Relaxed structures from a DFT study of NHNH adsorbed on W(110)

They can include metastable forms and reference structures, such as a clean host or a free molecule. Learned potentials proposed many of the starting structures, and made any amorphous part.

A slab (H2N2W64), relaxed in rev-vdW-DF2 with the first 32 atoms held:
68
Lattice="10.9878 0 0 -3.6626 10.3594 0 0 0 22.5" pbc="T T F"
W 0 0 6
W 2.747 0 6
W 5.494 0 6
W 8.241 0 6
W -0.916 2.59 6
W 1.831 2.59 6
W 4.578 2.59 6
W 7.325 2.59 6
W -1.831 5.18 6
W 0.916 5.18 6
W 3.663 5.18 6
W 6.41 5.18 6
W -2.747 7.769 6
W 0 7.769 6
W 2.747 7.769 6
W 5.494 7.769 6
W 0.916 1.295 8.243
W 3.663 1.295 8.243
W 6.41 1.295 8.243
W 9.156 1.295 8.243
W 0 3.885 8.243
W 2.747 3.885 8.243
W 5.494 3.885 8.243
W 8.241 3.885 8.243
W -0.916 6.475 8.243
W 1.831 6.475 8.243
W 4.578 6.475 8.243
W 7.325 6.475 8.243
W -1.831 9.064 8.243
W 0.916 9.064 8.243
W 3.663 9.064 8.243
W 6.41 9.064 8.243
W 5.484 0.007 10.508
W 8.235 0.007 10.487
W 10.982 0.007 10.478
W -0.911 2.59 10.487
W 1.841 2.583 10.496
W 4.587 2.591 10.499
W 7.339 2.593 10.477
W -1.831 5.18 10.494
W 0.917 5.175 10.487
W 3.654 5.183 10.478
W 6.407 5.182 10.493
W 0.002 7.755 10.477
W 2.738 7.772 10.487
W 5.493 7.77 10.485
W 8.238 7.771 10.493
W -0.913 10.351 10.499
W 5.498 3.937 12.622
W -1.879 9.043 12.622
W 0.895 1.287 12.662
W 3.611 1.332 12.743
W 6.441 1.26 12.715
W 9.143 1.29 12.658
W 0.001 3.884 12.656
W 2.748 3.907 12.662
W 8.24 3.877 12.653
W -0.909 6.478 12.653
W 1.832 6.489 12.658
W 4.573 6.484 12.655
W 7.332 6.47 12.66
W 0.959 9.046 12.715
W 3.673 9.057 12.656
W 6.399 9.066 12.655
N 4.266 0.001 14.356
N 5.083 1.158 14.356
H 4.938 1.756 15.179
H -0.009 10.298 15.179

A slab (H2N2W64), relaxed in rev-vdW-DF2 with the first 32 atoms held:
68
Lattice="10.9878 0 0 -3.6626 10.3594 0 0 0 22.5" pbc="T T F"
W 0 0 6
W 2.747 0 6
W 5.494 0 6
W 8.241 0 6
W -0.916 2.59 6
W 1.831 2.59 6
W 4.578 2.59 6
W 7.325 2.59 6
W -1.831 5.18 6
W 0.916 5.18 6
W 3.663 5.18 6
W 6.41 5.18 6
W -2.747 7.769 6
W 0 7.769 6
W 2.747 7.769 6
W 5.494 7.769 6
W 0.916 1.295 8.243
W 3.663 1.295 8.243
W 6.41 1.295 8.243
W 9.156 1.295 8.243
W 0 3.885 8.243
W 2.747 3.885 8.243
W 5.494 3.885 8.243
W 8.241 3.885 8.243
W -0.916 6.475 8.243
W 1.831 6.475 8.243
W 4.578 6.475 8.243
W 7.325 6.475 8.243
W -1.831 9.064 8.243
W 0.916 9.064 8.243
W 3.663 9.064 8.243
W 6.41 9.064 8.243
W 5.508 0.036 10.451
W 8.253 0 10.486
W -0.91 2.576 10.487
W 1.831 2.59 10.49
W 4.573 2.603 10.487
W 7.325 2.59 10.488
W 9.142 5.144 10.451
W 0.904 5.182 10.5
W 3.641 5.194 10.495
W 6.397 5.179 10.486
W -2.733 7.758 10.504
W 0 7.769 10.515
W 2.733 7.781 10.504
W 5.494 7.769 10.485
W -3.641 10.345 10.495
W -0.905 10.357 10.5
W 6.413 1.314 12.643
W 8.238 3.866 12.643
W 7.284 6.45 12.643
W 3.704 9.09 12.644
W 0.94 1.265 12.658
W 3.671 1.317 12.655
W 9.169 1.287 12.657
W -0.008 3.863 12.655
W 2.723 3.915 12.658
W 5.481 3.893 12.657
W -0.991 6.361 12.67
W 1.8 6.5 12.748
W 4.537 6.502 12.66
W -1.8 9.039 12.749
W 6.45 9.038 12.66
W 0.991 9.179 12.669
N -0.745 7.751 14.235
N 0.746 7.788 14.235
H -1.109 7.629 15.187
H 1.111 7.91 15.187

A slab (H2N2W64), relaxed in rev-vdW-DF2 with the first 32 atoms held:
68
Lattice="10.9878 0 0 -3.6626 10.3594 0 0 0 22.5" pbc="T T F"
W 0 0 6
W 2.747 0 6
W 5.494 0 6
W 8.241 0 6
W -0.916 2.59 6
W 1.831 2.59 6
W 4.578 2.59 6
W 7.325 2.59 6
W -1.831 5.18 6
W 0.916 5.18 6
W 3.663 5.18 6
W 6.41 5.18 6
W -2.747 7.769 6
W 0 7.769 6
W 2.747 7.769 6
W 5.494 7.769 6
W 0.916 1.295 8.243
W 3.663 1.295 8.243
W 6.41 1.295 8.243
W 9.156 1.295 8.243
W 0 3.885 8.243
W 2.747 3.885 8.243
W 5.494 3.885 8.243
W 8.241 3.885 8.243
W -0.916 6.475 8.243
W 1.831 6.475 8.243
W 4.578 6.475 8.243
W 7.325 6.475 8.243
W -1.831 9.064 8.243
W 0.916 9.064 8.243
W 3.663 9.064 8.243
W 6.41 9.064 8.243
W 2.747 0 10.515
W 5.488 0.01 10.5
W 8.241 0 10.49
W -0.895 2.574 10.495
W 1.846 2.58 10.504
W 4.607 2.615 10.451
W 7.34 2.589 10.488
W -1.828 5.168 10.486
W 0.916 5.18 10.485
W 3.659 5.191 10.486
W 6.41 5.18 10.488
W 8.212 7.745 10.452
W -0.015 7.779 10.504
W 2.727 7.785 10.495
W 5.48 7.77 10.488
W -3.657 10.349 10.5
W 2.757 3.931 12.644
W 5.51 3.894 12.643
W -0.925 6.427 12.644
W 7.309 6.465 12.643
W 0.95 1.273 12.749
W 6.427 1.31 12.656
W 9.193 1.282 12.658
W 3.745 1.404 12.671
W 0.039 3.855 12.661
W 8.253 3.876 12.657
W 1.792 6.504 12.661
W 4.566 6.483 12.657
W -1.914 8.955 12.671
W 6.392 9.049 12.656
W 0.882 9.085 12.748
W 3.626 9.077 12.658
N 2.518 0.708 14.236
N -0.685 9.649 14.236
H 2.503 1.09 15.189
H -0.67 9.267 15.188
